Relaxed structures: Zn0.5625Cd0.4375Se/Zn0.8125Cd0.125Mg0.0625Se0.75Te0.25 on Zn0.75Cd0.25Se(001)

Each layer is strained to the substrate's lattice, and an alloy is one quasirandom cell.

Bulk Zn0.8125Cd0.125Mg0.0625Se0.75Te0.25, strained in its (001) plane (2 Cd, 1 Mg, 12 Se, 4 Te and 13 Zn atoms), relaxed in r2SCAN+rVV10:
32
Lattice="8.1515 0 0 0 8.1515 0 0 0 11.8243" pbc="T T T"
Zn 0.116 0.113 0.661
Zn 3.956 0.104 0.705
Mg 0.012 3.931 0.807
Zn 4.035 3.967 0.789
Te 6.12 0.124 2.12
Se 2.03 0.053 2.216
Se 6.042 3.905 2.205
Se 2.082 4.042 2.309
Zn 2.011 6.153 3.612
Zn 2.065 2.018 3.728
Cd 6.185 6.037 3.69
Zn 6.075 2.069 3.824
Se 0.014 1.957 5.102
Se 4.053 2.038 5.216
Se 0.142 6.228 5.207
Te 3.982 6.104 5.315
Zn 0.019 0.058 6.657
Zn 4.072 0.122 6.741
Cd 0.016 4.054 6.673
Zn 4.054 3.943 6.756
Se 2.031 0.074 8.11
Se 6.129 0.061 8.091
Se 2.123 4.014 8.218
Se 6.024 4.025 8.203
Zn 2.067 6.142 9.422
Zn 6.082 6.152 9.451
Zn 2.054 2.019 9.621
Zn 6.091 2.008 9.633
Se 0.018 2.015 10.967
Te 0.015 6.138 10.996
Se 4.046 2.046 11.058
Te 4.056 6.106 11.083

A superlattice of the two layers (14 Cd, 2 Mg, 42 Se, 6 Te and 32 Zn atoms), relaxed in r2SCAN:
96
Lattice="8.1515 0 0 0 8.1515 0 0 0 35.5999" pbc="T T T"
Zn 0.045 0.043 0.606
Zn 4.043 0.131 0.708
Zn 0.08 4.039 0.705
Cd 4.023 3.954 0.806
Se 6.14 0.044 1.956
Se 2.019 0.145 2.097
Se 6.259 4.082 2.151
Se 1.909 3.959 2.335
Zn 2.002 1.963 3.729
Cd 6.149 1.988 3.726
Cd 2.03 6.205 3.693
Cd 6.135 6.209 3.679
Se 3.964 1.928 5.193
Se 0.117 1.915 5.256
Se 4.086 6.232 5.323
Se 0.001 6.231 5.352
Zn 0.036 0.029 6.791
Zn 4.035 0.045 6.774
Cd 0.048 4.043 6.78
Cd 4.03 4.039 6.761
Se 6.119 0.125 8.101
Se 2.027 0.01 8.231
Se 6.111 3.968 8.343
Se 2.043 4.088 8.473
Zn 2.018 1.981 9.72
Zn 6.142 1.968 9.711
Zn 2.016 6.194 9.725
Cd 6.152 6.198 9.713
Se 4.084 1.9 11.04
Se 0.001 2.002 11.142
Se 3.971 6.243 11.161
Se 0.119 6.137 11.268
Zn 0.034 0.034 12.621
Zn 4.046 0.036 12.605
Zn 0.033 4.031 12.558
Cd 4.063 4.034 12.553
Se 6.104 8.15 13.932
Se 2.053 0.109 14.038
Se 6.23 4.085 14.014
Se 1.939 3.958 14.083
Zn 2.036 2.026 15.554
Cd 6.098 2.011 15.619
Cd 2.03 6.117 15.561
Cd 6.113 6.149 15.636
Se 0.137 1.989 17.07
Se 3.925 2.063 17.117
Se 0.028 6.15 17.248
Se 4.038 6.065 17.255
Zn 3.93 0.023 18.503
Zn 0.139 0.054 18.541
Mg 0.036 4.009 18.613
Zn 4.002 4.023 18.643
Te 6.097 0.118 19.914
Se 6.051 3.91 19.99
Se 2.048 0.018 20.073
Se 2.065 4.057 20.16
Zn 2.061 2.012 21.541
Cd 6.183 6.034 21.489
Zn 2.009 6.143 21.48
Zn 6.067 2.071 21.607
Se 0 1.954 22.904
Se 4.055 2.043 23.019
Se 0.122 6.223 23.037
Te 3.998 6.1 23.142
Zn 0.011 0.061 24.469
Zn 4.073 0.128 24.541
Cd 0.004 4.043 24.489
Zn 4.053 3.937 24.569
Se 2.033 0.07 25.91
Se 6.122 0.063 25.9
Se 2.122 4.01 26.025
Se 6.014 4.013 26.02
Zn 2.071 6.14 27.228
Zn 6.069 6.149 27.247
Zn 2.062 2.011 27.419
Zn 6.08 1.998 27.449
Se 0.018 2.007 28.75
Te 0.007 6.121 28.777
Se 4.042 2.03 28.88
Te 4.055 6.117 28.895
Zn 0.103 0.1 30.244
Zn 3.959 0.098 30.379
Mg 0.004 3.918 30.401
Zn 4.034 3.972 30.406
Se 1.978 0.051 31.831
Te 6.157 0.111 31.762
Se 6.052 3.909 31.81
Se 2.061 4.037 31.895
Zn 1.944 6.135 33.201
Zn 2.016 2.03 33.327
Cd 6.249 6.015 33.335
Zn 6.131 2.085 33.434
Se 4.048 1.967 34.71
Se 0.03 2.08 34.803
Te 3.955 6.185 34.818
Se 0.169 6.085 34.919
